Relaxed surfaces of Cu2Se3 (Pmma)

Miller indices refer to the conventional cell with roughly a = 8.1 Å, b = 3.8 Å, c = 6.4 Å. A slab's termination, or an adsorbate's site, needn't be the most stable one. Unless it was free, the lattice is the bulk crystal's, which may come from another functional.

A (010) slab (12 Cu and 18 Se atoms), relaxed in r2SCAN:
30
Lattice="6.4236 0 0 0 8.1338 0 0 0 25.5869" pbc="T T F"
Se 1.039 4.886 7.176
Se 1.039 7.315 7.176
Cu 2.761 6.1 8.206
Se 1.016 2.033 8.627
Cu 6.215 4.086 9.031
Cu 6.215 8.115 9.031
Se 4.821 6.1 9.104
Cu 2.504 2.033 10.435
Se 4.708 0.848 10.687
Se 4.708 3.219 10.687
Se 1.414 4.907 11.026
Se 1.414 7.294 11.026
Cu 3.587 6.1 11.147
Se 1.39 2.033 12.58
Cu 0 0 12.793
Cu 0 4.067 12.793
Se 5.034 6.1 13.007
Cu 2.836 2.033 14.44
Se 5.01 0.84 14.561
Se 5.01 3.227 14.561
Se 1.716 4.915 14.9
Se 1.716 7.286 14.9
Cu 3.919 6.1 15.152
Se 1.603 2.033 16.483
Cu 0.208 0.019 16.556
Cu 0.208 4.048 16.556
Se 5.408 6.1 16.96
Cu 3.663 2.033 17.381
Se 5.385 0.819 18.411
Se 5.385 3.248 18.411

A (201) slab (16 Cu and 24 Se atoms), relaxed in r2SCAN with the first 18 atoms held:
40
Lattice="3.8156 0 0 0 15.2056 0 0 0 28.2788" pbc="T T F"
Se 0 10.946 11.45
Cu 1.908 12.109 12.186
Se 1.908 14.558 12.333
Cu 0 1.076 12.421
Cu 0 8.679 12.421
Se 1.908 2.801 12.51
Cu 1.908 5.25 12.657
Se 0 6.412 13.393
Se 1.908 9.497 13.942
Se 1.908 13.289 14.337
Se 0 1.168 14.886
Cu 1.908 2.33 15.622
Se 1.908 4.779 15.769
Cu 0 6.504 15.857
Se 1.908 8.228 15.946
Cu 0 14.107 15.857
Cu 1.908 10.677 16.093
Se 0 11.839 16.829
Se 1.908 13.894 7.196
Se 0 5.369 7.912
Cu 1.908 6.466 8.772
Se 1.908 9.09 8.767
Se 1.908 12.244 8.815
Cu 1.908 0.197 8.918
Cu 0 10.682 8.999
Cu 0 3.455 9.259
Se 0 1.139 9.851
Se 1.908 4.142 10.517
Se 1.908 7.826 10.779
Se 1.908 14.96 17.5
Se 1.908 3.438 17.762
Se 0 6.441 18.428
Cu 0 4.125 19.02
Cu 0 12.103 19.28
Cu 1.908 7.384 19.361
Cu 1.908 1.114 19.507
Se 1.908 10.542 19.463
Se 1.908 13.695 19.512
Se 0 2.211 20.367
Se 1.908 8.892 21.083

A (211) slab (20 Cu and 30 Se atoms), relaxed in r2SCAN:
50
Lattice="7.4714 0 0 -3.5741 10.4502 0 0 0 27.2568" pbc="T T F"
Se -0.219 8.435 7.411
Se 3.063 9.841 7.507
Cu -2.23 9.464 7.912
Se 0.319 2.393 8.311
Cu 5.751 1.186 8.802
Se -0.087 10.402 8.791
Cu -0.042 6.577 8.967
Se 4.429 3.128 9.164
Se 5.14 6.211 9.575
Cu 3.374 8.821 9.582
Se 0.51 4.291 9.746
Cu 2.257 2.413 9.755
Se 1.481 7.614 10.46
Se -2.313 8.139 10.934
Cu 5.567 4.282 10.994
Cu 0.073 9.51 11.116
Se 6.043 0.266 11.229
Se 2.432 1.087 11.736
Cu 1.422 6.052 12.209
Se 3.188 4.397 12.35
Se 5.854 2.349 12.473
Cu 0.326 0.726 12.776
Se -0.76 5.455 12.854
Se 0.236 8.631 13.428
Cu 3.574 2.212 13.628
Cu -1.949 7.437 13.628
Se 3.338 6.243 13.829
Se -3.138 9.419 14.403
Cu -0.649 3.697 14.481
Se 1.295 2.074 14.784
Se 3.96 0.026 14.906
Cu 2.152 8.821 15.048
Se 4.716 3.336 15.521
Se 1.105 4.157 16.027
Cu 3.501 5.363 16.141
Cu 1.581 0.141 16.262
Se -1.584 6.734 16.322
Se 2.093 7.259 16.797
Se 6.638 0.132 17.511
Cu 4.891 2.01 17.502
Cu 0.2 6.053 17.675
Se -1.566 8.662 17.682
Se 2.719 1.295 18.093
Cu 3.616 8.296 18.29
Cu 1.397 3.237 18.455
Se 3.661 4.471 18.466
Se -0.642 2.031 18.946
Cu -1.667 5.41 19.345
Se 0.512 5.033 19.75
Se 3.793 6.438 19.846
